Relaxed structures: amorphous C50H50 at 1.805 g/cm³

A learned potential made each cell by melting and quenching, and DFT then relaxed it at 0 K.

A cell of the glass, at a fixed density (76 C and 76 H atoms), relaxed in r2SCAN+rVV10:
152
Lattice="9.6914 0 0 0 9.6914 0 0 0 9.6914" pbc="T T T"
C 1.425 0.194 0.009
C 0.916 4.331 0.022
H 6.638 0.56 0.067
H 9.25 5.945 0.074
C 7.828 8.1 0.177
H 5.678 8.457 0.411
C 6.695 1.52 0.561
H 1.766 3.961 0.598
C 8.932 8.94 0.553
C 0.395 5.585 0.657
C 7.027 4.492 0.826
C 1.419 6.678 0.779
C 3.336 2.458 0.93
H 9.119 3.079 0.914
C 4.447 4.665 0.886
H 7.839 5.202 0.916
C 6.608 8.162 1.021
H 5.772 1.752 1.083
C 1.311 0.977 1.15
H 6.233 7.135 1.175
H 7.517 1.525 1.265
H 3.77 5.429 1.289
H 2.309 6.282 1.268
H 7.298 3.616 1.406
C 5.795 5.06 1.376
H 1.04 7.467 1.423
H 3.942 0.033 1.515
C 4.008 3.429 1.588
H 9.686 5.339 1.637
C 2.505 1.57 1.771
H 3.787 7.576 1.821
C 8.918 9.62 1.783
C 0.216 0.859 1.999
C 3.366 0.445 2.346
C 6.672 8.797 2.295
H 8.503 7.067 2.378
H 1.704 8.762 2.422
C 5.849 5.784 2.498
H 2.163 2.176 2.615
H 1.742 4.283 2.703
C 3.53 7.832 2.848
H 5.349 0.932 2.941
H 0.267 1.409 2.929
H 6.803 6.125 2.892
H 5.814 8.714 2.945
C 7.987 9.119 2.884
C 4.099 3.466 3.048
C 2.621 8.972 2.967
H 6.33 2.358 3.205
H 8.768 4.787 3.25
H 1.238 5.898 3.172
C 8.608 7.727 3.24
H 7.925 3.007 3.262
C 4.34 0.992 3.373
H 6.57 4.075 3.401
C 4.726 5.881 3.382
H 9.68 7.811 3.431
C 1.268 4.852 3.503
H 8.113 1.395 3.601
H 9.576 3.271 3.629
C 6.941 3.104 3.683
C 4.111 4.739 3.748
C 4.111 2.365 3.831
C 4.093 7.126 3.818
C 9.558 4.338 3.851
H 2.355 9.193 3.999
C 7.988 0.439 4.079
H 8.122 7.266 4.098
H 4.37 0.324 4.232
H 1.888 1.731 4.291
H 0.311 9.388 4.348
C 2 4.817 4.794
C 9.227 0.183 4.937
H 4.105 2.53 4.897
H 3.856 7.324 4.851
C 6.808 0.516 5.038
H 9.394 2.265 5.037
C 3.306 4.834 4.95
H 0.426 6.828 4.98
C 6.918 2.968 5.221
H 5.756 7.116 5.235
C 1.648 1.584 5.339
C 9.392 4.683 5.311
H 2.217 7.922 5.37
H 6.493 9.233 5.379
C 0.154 1.439 5.573
C 6.294 1.62 5.639
H 7.951 2.97 5.581
H 2.219 0.72 5.687
C 6.313 4.252 5.724
H 8.892 9.129 5.658
C 7.028 5.444 5.768
H 7.369 7.501 5.77
H 4.934 8.969 5.834
H 2.028 2.456 5.878
C 1.041 5.046 5.856
C 8.445 5.433 5.954
C 0.762 6.548 5.981
C 6.504 6.854 5.981
C 3.967 5.106 6.269
H 4.309 6.136 6.315
C 1.84 7.527 6.31
C 5.067 4.122 6.393
H 0.358 9.001 6.574
H 3.417 8.859 6.665
C 5.309 1.678 6.782
H 1.29 4.611 6.829
C 9.195 6.466 6.786
H 2.678 7.084 6.835
C 4.479 9.009 6.813
H 3.226 4.972 7.049
C 9.613 1.715 7.054
C 1.19 8.606 7.11
H 9.664 2.802 7.164
C 4.909 3.011 7.181
H 1.847 9.439 7.298
H 8.046 0.214 7.359
C 4.598 0.676 7.411
C 6.051 7.119 7.364
H 0.783 1.335 7.609
H 7.518 1.876 7.555
C 8.357 1.203 7.708
C 5.002 7.938 7.72
C 9.093 7.184 7.954
H 7.147 5.427 8.057
C 6.784 6.392 8.41
C 0.622 8.011 8.381
H 4.846 5.268 8.531
H 2.074 6.405 8.481
H 2.448 2.445 8.645
C 4.458 3.193 8.589
H 1.287 4.542 8.705
C 3.857 0.83 8.788
H 8.512 1.127 8.773
C 7.92 7.274 8.772
H 8.755 3.582 8.941
H 3.188 4.891 8.896
C 4.29 7.707 8.902
C 3.421 2.258 9.127
H 5.371 2.889 9.106
C 4.214 4.586 9.08
C 1.797 7.247 9.12
C 2.976 8.215 9.108
C 2.745 9.551 9.122
H 0.269 2.346 9.269
H 6.185 6.248 9.297
C 0.341 9.058 9.398
H 4.674 0.57 9.479
H 6.903 2.257 9.495
H 6.941 4.186 9.483
H 4.516 6.813 9.462
C 9.549 3.276 9.624

A cell of the glass, at a fixed density (76 C and 76 H atoms), relaxed in r2SCAN+rVV10:
152
Lattice="9.6914 0 0 0 9.6914 0 0 0 9.6914" pbc="T T T"
H 2.345 1.263 0.07
C 0.934 2.729 0.059
H 4.441 8.925 0.212
H 4.009 1.413 0.272
C 4.783 2.167 0.298
H 6.02 8.632 0.34
H 9.326 0.011 0.461
H 2.845 9.503 0.476
H 8.253 4.067 0.579
H 4.292 6.381 0.599
H 3.176 7.795 0.633
C 8.091 5.128 0.729
C 0.615 0.309 0.838
H 6.13 4.346 0.818
C 6.573 5.353 0.813
H 9.195 7.443 0.814
H 1.181 9.074 0.835
C 3.549 8.793 0.864
C 1.884 5.324 0.993
H 1.277 6.241 1.038
H 7.453 7.972 1.027
H 5.09 2.29 1.325
H 2.875 5.648 1.322
C 6.506 8.401 1.308
H 7.445 0.628 1.396
C 0.948 3.105 1.492
H 8.017 2.81 1.627
H 8.6 5.382 1.657
C 6.748 0.039 1.992
H 4.147 3.923 1.995
C 1.334 4.334 1.95
C 6.004 6.017 2.042
H 5.834 0.613 2.079
H 2.852 1.129 2.102
C 5.787 7.417 2.116
C 0.355 0.836 2.18
H 0.873 8.023 2.241
C 3.814 8.977 2.305
C 0.376 2.193 2.39
H 3.84 7.046 2.47
H 8.134 7.387 2.607
C 7.883 3.011 2.682
C 3.475 0.636 2.849
H 5.466 3.102 2.808
H 7.507 4.02 2.826
H 4.382 1.257 2.882
C 4.781 3.944 2.886
H 2.038 6.566 2.851
C 4.538 7.797 2.86
H 7.168 2.282 3.036
H 7.173 9.599 2.983
C 5.438 5.268 3.058
C 0.343 8.254 3.164
C 9.675 9.676 3.206
C 1.143 4.738 3.33
H 9.239 6.253 3.354
C 8.897 7.281 3.367
C 9.255 2.793 3.453
H 3.107 5.39 3.466
H 4.139 3.724 3.74
C 2.146 5.864 3.677
C 0.139 4.078 4.007
H 1.093 8.111 3.97
H 5.964 1.365 4.076
C 2.807 0.83 4.203
H 2.433 1.863 4.258
C 4.727 7.412 4.319
H 8.417 7.455 4.318
H 1.964 0.169 4.361
C 9.057 0.518 4.355
C 5.245 5.934 4.377
H 6.763 7.966 4.4
C 8.841 1.836 4.509
H 6.768 3.703 4.522
H 5.673 9.318 4.563
H 4.686 2.255 4.893
H 6.218 5.95 4.892
C 2.342 6.756 4.876
C 5.836 8.289 4.861
H 3.497 0.674 5.02
C 5.696 1.882 4.995
H 4.586 5.34 5.014
C 3.469 7.501 5.123
H 8.68 9.539 5.107
C 6.682 2.954 5.302
C 9.308 4.428 5.277
H 1.887 4.127 5.482
H 0.389 6.542 5.506
C 8.068 2.384 5.634
H 9.509 5.388 5.665
H 5.69 1.154 5.797
H 8.257 7.267 5.942
C 1.336 6.768 5.967
C 8.705 3.601 6.141
H 6.389 3.518 6.178
H 4.355 3.763 6.176
C 3.488 8.433 6.197
H 7.947 1.624 6.396
C 5.885 8.21 6.379
C 1.927 4.392 6.527
C 1.13 8.108 6.558
C 8.324 8.127 6.591
H 5.795 7.153 6.654
C 2.264 8.858 6.749
C 4.659 8.926 6.788
C 1.78 5.66 6.936
C 9.58 8.633 6.95
C 7.145 8.727 6.956
H 1.172 2.533 7.118
H 6.104 5.455 7.112
C 4.388 3.379 7.198
H 8.389 6.012 7.165
H 4.139 6.153 7.285
C 3.279 2.465 7.431
H 5.333 2.901 7.382
C 1.972 3.215 7.449
C 2.244 0.313 7.55
C 4.681 0.357 7.605
C 3.434 1.126 7.616
C 8.605 3.938 7.567
C 7.144 0.122 7.846
C 9.575 0.078 7.81
H 4.286 4.245 7.834
H 9.626 3.881 7.925
C 8.102 5.323 7.948
H 8.017 3.177 8.083
C 6.589 5.219 8.061
C 1.106 0.639 8.23
C 5.904 0.777 8.248
C 8.369 0.576 8.289
H 6.353 4.175 8.264
C 2.251 6.008 8.309
C 3.733 6.444 8.254
H 3.796 7.525 8.301
H 1.702 6.868 8.698
C 1.719 3.637 8.87
H 0.211 7.582 8.923
H 8.415 1.412 8.967
H 6.321 7.037 9.13
H 8.21 7.891 9.108
C 5.946 1.731 9.214
H 0.062 5.328 9.217
C 8.771 5.779 9.248
C 6.032 5.99 9.224
C 1.991 4.884 9.268
H 9.575 2.856 9.447
C 4.546 5.878 9.365
C 9.016 7.253 9.449
H 4.303 4.827 9.54
C 1.276 1.272 9.566
H 6.904 2.073 9.584
H 4.312 3.101 9.676

A cell of the glass, at a fixed density (76 C and 76 H atoms), relaxed in r2SCAN+rVV10:
152
Lattice="9.6914 0 0 0 9.6914 0 0 0 9.6914" pbc="T T T"
C 3.669 3.546 0.067
C 9.208 6.863 0.07
C 2.567 0.83 0.224
H 8.571 3.457 0.211
H 7.176 4.51 0.35
H 5.293 0.629 0.396
C 3.932 4.913 0.372
H 6.25 8.644 0.378
C 8.253 4.458 0.482
C 4.575 2.602 0.647
C 6.93 7.816 0.554
H 1.29 3.521 1.015
H 1.304 5.24 1.04
C 4.256 7.568 1.038
C 7.771 1.121 1.079
H 0.298 2.095 1.094
C 3.644 8.761 1.246
H 8.508 0.357 1.294
H 6.975 5.864 1.346
H 6.833 0.745 1.47
H 8.472 4.594 1.542
C 4.716 5.233 1.458
C 9.668 6.885 1.504
H 8.016 2.031 1.626
H 2.101 6.651 1.636
C 6.563 6.826 1.585
C 2.73 1.085 1.662
C 0.878 2.791 1.693
C 1.203 6.052 1.742
H 0.176 7.919 1.742
C 5.238 2.908 1.784
H 0.312 0.281 1.904
C 5.04 6.641 1.862
C 3.403 0.054 2.249
H 5.882 2.173 2.241
H 8.862 6.564 2.164
C 5.216 4.209 2.313
H 0.202 3.307 2.369
H 6.517 8.94 2.425
C 1.95 2.068 2.475
H 7.031 7.101 2.533
H 1.179 5.601 2.725
H 1.476 8.976 2.673
H 2.621 2.798 2.933
C 0.676 9.679 2.885
H 2.845 4.748 2.958
H 8.518 8.57 3.123
H 2.745 7.113 3.24
C 4.869 6.807 3.348
H 3.523 9.623 3.31
C 6.113 9.051 3.414
C 1.26 1.22 3.548
H 7.36 1.035 3.569
H 4.391 1.913 3.626
C 5.639 4.46 3.604
H 0.56 7.028 3.741
C 9.347 8.962 3.711
H 7.941 3.72 3.765
C 3.418 6.565 3.903
C 5.216 8.161 3.87
H 0.459 1.795 4.014
C 3.016 5.125 3.963
H 9.011 5.074 3.991
C 5.754 5.798 4.068
C 6.701 0.406 4.162
H 6.55 2.666 4.173
H 1.96 0.95 4.34
H 9.591 3.442 4.26
H 3.857 4.572 4.333
C 8.741 4.096 4.396
C 0.341 7.826 4.438
H 8.901 9.619 4.443
C 4.534 2.398 4.588
C 5.77 3.316 4.562
H 1.595 3.751 4.692
H 1.311 8.18 4.811
H 3.614 2.902 4.867
C 1.916 4.769 4.896
H 1.054 5.425 4.865
H 8.506 1.664 5.12
C 4.47 8.27 5.054
C 6.48 6.089 5.167
C 3.504 7.331 5.171
H 4.697 1.612 5.309
C 6.754 0.625 5.489
H 8.674 6.44 5.462
H 6.589 7.119 5.475
C 9.202 7.368 5.554
H 2.658 0.225 5.721
C 8.33 4.175 5.845
H 0.449 0.108 5.924
C 7.792 1.582 5.944
H 2.296 4.774 5.909
C 6.171 3.733 5.997
C 7.013 5.044 6.063
H 0.221 2.113 6.192
H 1.944 2.395 6.214
C 4.65 9.108 6.213
C 7.465 2.993 6.384
H 4.212 4.454 6.429
C 3.379 0.139 6.519
C 6.045 9.521 6.544
C 3.186 7.187 6.619
H 1.199 6.259 6.659
C 9.14 8.078 6.685
H 6.645 8.615 6.734
H 8.319 1.099 6.764
C 1.032 2.415 6.834
C 0.17 9.293 6.84
C 4.941 3.773 6.874
H 4.011 6.509 6.917
H 4.45 2.809 6.986
C 9.317 4.536 6.971
H 3.433 0.99 7.179
C 3.619 8.519 7.182
C 0.838 3.816 7.345
C 1.953 6.634 7.329
H 7.614 3.079 7.447
H 6.06 0.37 7.483
C 7.22 5.594 7.478
H 7.004 6.67 7.519
H 8.607 7.67 7.52
H 6.274 2.02 7.823
H 5.136 4.137 7.876
C 8.622 5.272 7.887
H 1.489 7.468 7.852
C 0.593 0.185 7.982
C 1.231 1.455 7.97
C 1.876 4.221 8.207
H 6.522 5.17 8.206
C 2.377 5.585 8.313
C 3.878 8.529 8.63
H 4.453 1.281 8.684
H 4.864 9.006 8.716
H 7.63 0.384 8.778
C 2.123 1.822 8.935
H 8.539 1.855 8.893
C 6.399 2.074 8.889
C 2.621 3.186 8.917
H 8.263 8.643 8.933
H 0.509 9.379 8.945
H 5.201 6.885 8.962
H 6.482 3.13 9.122
C 3.382 5.901 9.179
H 0.347 7.254 9.169
C 7.652 1.346 9.286
H 0.355 5.036 9.334
C 9.04 5.422 9.293
C 4.186 7.18 9.281
C 5.124 1.525 9.492
C 8.076 7.81 9.587
C 3.107 9.277 9.677

A cell of the glass, at a fixed density (76 C and 76 H atoms), relaxed in r2SCAN+rVV10:
152
Lattice="9.6914 0 0 0 9.6914 0 0 0 9.6914" pbc="T T T"
C 6.107 0.36 0.098
C 0.097 3.995 0.123
C 6.198 4.603 0.08
C 6.894 5.761 0.138
H 8.713 3.988 0.23
H 0.46 5.018 0.173
H 1.046 9.251 0.186
H 8.024 1.9 0.333
H 3.261 8.491 0.261
H 4.874 3.071 0.478
C 2.602 1.686 0.613
C 2.773 7.584 0.633
H 8.632 6.779 0.673
C 3.952 1.171 0.852
H 1.906 0.949 1.032
C 5.615 3.685 0.974
H 4.236 6.048 0.99
C 0.701 3.073 1.082
C 2.163 3.011 1.242
C 7.804 6.28 1.194
H 1.955 7.951 1.25
H 8.636 9.386 1.313
C 8.254 1.787 1.395
C 6.525 0.017 1.474
C 3.73 6.849 1.529
H 6.429 8.609 1.549
C 9.677 2.097 1.64
H 1.311 5.607 1.704
H 7.274 7.097 1.711
C 7.964 0.366 1.847
H 4.521 7.534 1.848
H 7.567 2.467 1.899
C 2.789 3.995 1.933
C 4.401 1.14 2.123
H 9.427 5.136 2.096
C 8.376 5.306 2.169
H 0.508 1.409 2.287
C 5.438 3.839 2.323
C 2.01 5.207 2.437
H 1.143 9.412 2.371
C 5.619 0.582 2.459
C 4.054 4.133 2.617
H 2.602 1.817 2.841
C 3.082 6.227 2.775
H 8.849 7.853 2.918
C 7.673 4.599 3.04
C 6.248 4.763 3.07
H 3.335 8.938 3.14
C 3.49 1.368 3.237
H 1.445 7.927 3.195
C 8.283 0.141 3.347
C 4.126 5.34 3.294
C 0.974 8.893 3.321
H 6.716 7.36 3.392
H 9.043 3.023 3.521
H 0.686 3.949 3.502
H 2.748 6.985 3.476
C 5.453 5.727 3.631
H 0.029 6.467 3.6
C 9.216 8.663 3.556
H 8.748 1.061 3.672
C 1.324 4.792 3.723
H 5.059 7.783 3.716
C 5.877 0.338 3.752
C 3.155 0.043 3.866
C 8.148 3.488 3.909
H 3.891 2.072 3.966
H 1.643 2.15 3.995
H 7.362 2.732 3.967
C 5.857 7.105 4.023
C 7.081 9.529 4.185
H 2.085 4.413 4.398
C 0.538 5.899 4.359
C 1.743 9.651 4.389
H 5.189 0.649 4.502
H 0.185 1.544 4.57
H 9.093 8.294 4.577
C 1.246 1.388 4.655
H 3.819 9.526 4.687
H 8.345 3.822 4.924
H 1.15 6.58 4.94
H 5.784 3.655 4.994
H 9.472 5.495 5.011
H 3.583 7.763 5.223
H 7.18 5.592 5.321
H 8.018 1.45 5.405
H 3.708 4.627 5.432
C 6.287 7.512 5.445
C 7.074 8.809 5.361
H 3.539 2.895 5.518
H 8.297 6.839 5.732
H 5.792 2.111 5.831
C 1.895 9.043 5.828
H 9.454 0.557 5.88
C 1.703 1.674 6.021
C 5.912 3.183 5.965
C 7.292 6.468 5.962
C 2.861 7.876 6.028
C 3.594 3.792 6.137
H 2.351 6.924 6.134
H 5.405 7.516 6.083
H 4.881 0.143 6.151
C 8.518 0.947 6.228
H 0.915 8.699 6.198
H 6.923 3.377 6.302
C 1.334 2.977 6.542
C 2.235 0.61 6.631
C 7.702 9.396 6.559
C 2.276 3.94 6.78
C 9.655 3.168 6.851
C 4.882 3.732 6.912
C 9.245 4.475 6.984
H 3.42 8.009 6.953
H 8.334 8.705 7.124
C 5.246 0.308 7.153
H 5.165 4.746 7.204
C 8.779 2.009 7.281
C 0.541 5.478 7.31
C 7.251 5.92 7.362
C 6.585 0.094 7.472
C 1.876 5.086 7.517
C 7.972 4.814 7.568
H 8.929 7.15 7.558
H 7.83 2.394 7.659
H 4.798 3.109 7.809
C 0.201 6.743 7.782
H 5.26 7.953 7.787
C 2.834 0.621 8.002
C 4.339 0.607 8.151
H 9.275 1.563 8.152
H 4.631 6.406 8.292
H 0.242 9.413 8.327
H 2.791 2.7 8.482
H 7.823 4.277 8.485
C 2.62 5.711 8.539
C 5.34 7.182 8.532
H 2.522 9.379 8.48
C 6.734 6.624 8.596
H 1.252 1.906 8.687
C 0.989 7.443 8.653
H 7.408 7.485 8.726
C 6.985 0.132 8.781
C 2.318 1.788 8.831
H 0.373 3.64 8.832
H 5.786 4.441 8.789
H 3.499 5.192 8.899
H 8.007 9.601 9.013
C 2.161 6.859 9.164
C 0.432 8.728 9.155
C 4.795 0.725 9.479
H 5.079 7.634 9.482
H 9.174 8.512 9.637

A cell of the glass, at a fixed density (76 C and 76 H atoms), relaxed in r2SCAN+rVV10:
152
Lattice="9.6914 0 0 0 9.6914 0 0 0 9.6914" pbc="T T T"
H 5.633 4.312 0.011
C 5.664 5.39 0.009
C 5.027 8.101 0.04
C 2.658 0.874 0.082
H 7.34 2.024 0.051
C 7.125 5.788 0.133
H 9.571 0.9 0.176
C 4.628 2.215 0.235
H 5.184 1.281 0.311
H 3.267 0.038 0.426
H 1.114 8.583 0.65
H 3.085 4.783 0.661
C 1.177 2.77 0.939
H 8.556 3.742 0.921
H 0.714 5.447 0.93
C 3.33 5.814 0.928
H 7.01 0.051 0.971
H 0.148 2.452 1.158
C 4.835 5.934 1.151
H 0.104 7.234 1.157
H 7.214 8.086 1.224
C 2.07 1.568 1.277
C 5.21 7.39 1.33
C 7.588 5.551 1.522
C 0.752 8.032 1.521
C 4.314 2.702 1.647
H 4.224 3.78 1.649
H 4.991 0.149 1.691
H 1.439 0.841 1.745
H 8.413 1.738 1.674
C 8.003 4.207 1.725
H 8.846 9.472 1.831
C 1.115 5.184 1.91
C 1.44 3.787 1.968
C 6.571 7.673 1.982
H 4.455 7.774 2.011
H 5.101 5.423 2.082
C 2.394 6.057 2.219
C 3.062 2.116 2.341
H 5.184 2.482 2.259
H 2.754 8.202 2.283
C 1.918 7.503 2.364
C 9.583 8.919 2.411
H 6.9 1.372 2.46
C 7.371 6.51 2.461
C 7.819 1.95 2.555
C 7.486 3.384 2.637
H 0.374 5.507 2.642
C 5.288 9.645 2.71
C 6.222 8.68 2.995
C 2.159 3.208 3.06
H 9.02 8.255 3.055
C 0.718 0.134 3.226
H 1.759 9.56 3.316
H 5.589 3.983 3.431
H 1.58 7.567 3.399
C 3.403 1.305 3.545
C 3.014 5.607 3.459
C 4.502 0.478 3.735
C 0.324 1.313 3.705
C 8.036 6.604 3.704
C 8.543 1.509 3.829
C 6.603 3.784 3.778
H 4.058 7.436 3.821
H 3.997 3.753 3.917
C 2.992 4.2 3.89
H 8.862 5.925 3.883
H 8.138 0.534 4.11
C 1.369 2.301 4.151
H 6.949 4.712 4.226
C 6.64 8.479 4.3
H 6.287 1.772 4.376
C 3.6 6.62 4.392
C 2.539 1.519 4.605
C 7.738 7.614 4.59
H 8.698 3.4 4.705
C 6.68 2.686 4.821
C 8.199 2.458 4.948
H 0.97 2.956 4.911
H 5.57 5.892 4.925
H 2.79 7.138 4.935
C 4.75 0.036 5.042
H 2.714 4.16 4.957
H 0.725 8.067 4.989
C 5.957 9.094 5.323
C 4.62 6.123 5.407
H 8.406 5.511 5.486
H 4.758 2.844 5.697
C 2.665 0.888 5.825
H 0.646 4.3 5.756
C 8.459 8.005 5.756
H 4.283 5.233 5.929
H 0.385 6.593 5.861
C 0.21 7.675 5.876
H 9.465 1.131 5.999
C 5.798 2.905 6.029
C 3.805 0.146 6.059
C 8.738 1.918 6.242
H 4.813 6.893 6.157
H 7.633 4.186 6.257
C 8.384 4.946 6.397
H 5.929 3.869 6.521
H 1.913 1.027 6.583
H 2.451 6.985 6.638
C 6.444 9.048 6.647
H 7.942 1.372 6.731
C 0.029 4.257 6.658
C 7.804 8.683 6.742
H 5.923 2.117 6.777
H 0.99 9.35 6.912
H 2.704 4.561 7.016
C 0.84 8.294 7.095
C 9.443 2.873 7.159
H 4.172 3.661 7.331
H 6.919 6.196 7.309
C 4.139 9.161 7.278
H 0.58 4.824 7.397
H 2.178 2.39 7.516
C 7.914 5.788 7.534
C 2.1 7.578 7.493
H 8.569 6.642 7.699
H 8.312 8.881 7.663
C 5.527 9.18 7.682
C 3.285 4.07 7.799
H 0.171 8.223 7.953
C 3.308 8.33 7.954
H 3.95 1.416 8.144
H 7.124 1.477 8.119
H 9.413 0.393 8.231
H 1.686 5.594 8.287
C 0.085 2.468 8.392
C 2.53 2.907 8.4
H 3.62 4.825 8.493
C 1.804 6.607 8.641
H 7.485 4.01 8.664
H 5.295 5.733 8.732
C 7.904 5.011 8.806
C 9.152 1.204 8.907
C 3.474 1.869 9.012
C 7.623 1.231 9.05
H 0.99 4.248 9.133
H 8.936 4.875 9.127
H 0.861 6.867 9.124
C 3.802 7.709 9.114
C 5.876 8.942 9.057
H 1.863 0.444 9.155
C 1.182 3.178 9.163
H 5.32 2.881 9.418
C 2.978 6.703 9.531
H 7.985 8.867 9.515
H 7.23 6.847 9.568
C 7.144 9.575 9.6

A cell of the glass, at a fixed density (76 C and 76 H atoms), relaxed in r2SCAN+rVV10:
152
Lattice="9.6914 0 0 0 9.6914 0 0 0 9.6914" pbc="T T T"
H 7.203 2.863 0.022
H 6.555 7.215 0.11
C 5.85 9.199 0.067
C 0.195 8.342 0.287
C 4.632 0.101 0.389
C 6.492 3.608 0.356
H 8.617 6.358 0.351
C 8.573 8.613 0.408
C 6.311 8.013 0.802
C 7.146 4.869 0.866
H 2.178 8.565 0.863
H 4.829 2.406 1.023
H 6.348 5.6 1.006
C 9.356 2.594 1.092
H 8.377 2.992 1.276
H 0.631 4.513 1.31
C 1.198 8.739 1.324
H 8.599 0.669 1.382
C 2.011 2.893 1.354
C 5.618 3.018 1.442
C 1.034 0.563 1.462
H 5.57 7.63 1.486
C 7.572 8.461 1.546
C 3.967 9.447 1.494
C 2.081 1.399 1.598
H 3.76 5.501 1.63
C 0.687 3.507 1.708
C 9.427 1.233 1.77
H 6.95 1.455 1.755
H 1.803 6.152 1.794
H 2.813 3.398 1.877
H 7.539 4.707 1.87
H 5.112 3.838 1.955
H 7.31 9.426 1.983
C 3.291 0.85 2.113
H 0.107 6.353 2.053
H 4.266 8.6 2.09
H 3.439 7.066 2.326
C 6.366 2.112 2.401
H 7.97 6.521 2.435
C 3.945 6.126 2.514
H 5.018 6.311 2.528
C 1.076 6.518 2.519
C 7.792 7.549 2.727
C 1.248 8.016 2.673
H 0.562 3.574 2.783
H 7.936 3.55 3.027
H 5.638 0.156 3.086
C 3.982 1.51 3.06
H 2.205 8.258 3.138
C 5.428 1.216 3.256
C 9.409 1.303 3.316
H 6.859 7.548 3.293
C 7.297 2.764 3.415
H 4.028 3.565 3.438
H 8.566 7.866 3.418
H 0.498 8.39 3.357
H 0.526 1.969 3.611
H 8.78 5.342 3.596
H 0.029 0.332 3.699
C 3.464 2.691 3.667
H 5.51 4.583 3.733
C 3.588 5.454 3.792
C 1.144 5.738 3.793
C 8.145 1.69 4.051
H 7.525 0.8 4.161
H 6.669 3.225 4.178
H 5.69 1.403 4.291
C 2.312 5.206 4.311
C 9.553 5.25 4.37
C 4.819 4.987 4.485
H 4.119 8.772 4.491
C 2.487 2.79 4.632
H 9.623 4.18 4.553
H 5.569 7.041 4.565
H 2.018 0.748 4.702
H 2.423 8.745 4.957
H 4.292 1.262 5.084
H 8.422 1.996 5.067
C 5.468 6.129 5.138
C 2.118 4.009 5.19
H 4.641 4.203 5.215
H 6.966 7.916 5.199
H 0.283 8.906 5.229
C 3.429 8.603 5.325
C 2.264 1.531 5.418
H 8.214 0.092 5.644
H 7.442 4.143 5.557
C 8.825 5.848 5.559
H 3.533 7.565 5.632
H 1.203 7.528 5.796
H 6.25 1.11 5.881
C 8.775 7.172 5.881
C 3.67 1.273 5.955
C 0.288 8.088 5.958
H 0.22 1.464 6.111
C 8.119 4.691 6.212
C 7.478 7.876 6.167
C 5.882 6.031 6.385
C 1.229 1.53 6.547
H 8.928 3.994 6.488
H 2.394 5.978 6.518
C 7.703 9.354 6.495
C 3.77 9.568 6.476
H 3.709 3.342 6.583
C 1.678 4.02 6.557
C 6.363 0.384 6.684
H 5.248 2.573 6.696
C 4.182 2.406 6.827
H 0.688 5.836 6.834
C 5.175 9.192 6.842
H 5.671 5.105 6.902
H 7.599 4.925 7.126
C 1.657 5.415 7.094
C 6.533 7.169 7.118
C 1.339 2.888 7.264
C 5.333 7.998 7.45
C 0.314 8.814 7.37
C 1.375 0.264 7.492
C 8.622 9.29 7.656
C 2.824 9.407 7.664
H 7.343 1.861 7.901
H 3.963 2.241 7.878
C 6.507 1.169 8.028
H 7.076 6.829 7.994
C 4.232 7.328 8.079
C 2.944 7.991 8.136
H 5.63 1.728 8.29
H 3.239 0.369 8.431
H 9.533 7.041 8.372
H 1.169 0.637 8.495
C 1.888 7.266 8.504
C 0.56 7.853 8.544
C 1.94 5.785 8.552
C 4.378 6.083 8.637
C 1.176 2.868 8.718
H 8.809 3.053 8.722
H 7.887 5.559 8.665
H 5.366 5.665 8.758
C 3.268 5.245 8.909
C 8.022 9.155 8.87
C 6.777 0.12 8.997
H 9.278 1.419 8.971
H 5.929 3.857 9.141
H 1.16 5.392 9.203
C 9.538 2.439 9.263
C 3.358 3.949 9.278
H 4.317 3.554 9.532
H 4.371 1.035 9.601
C 2.187 3.16 9.565
H 9.069 4.724 9.605
C 8.236 5.409 9.68
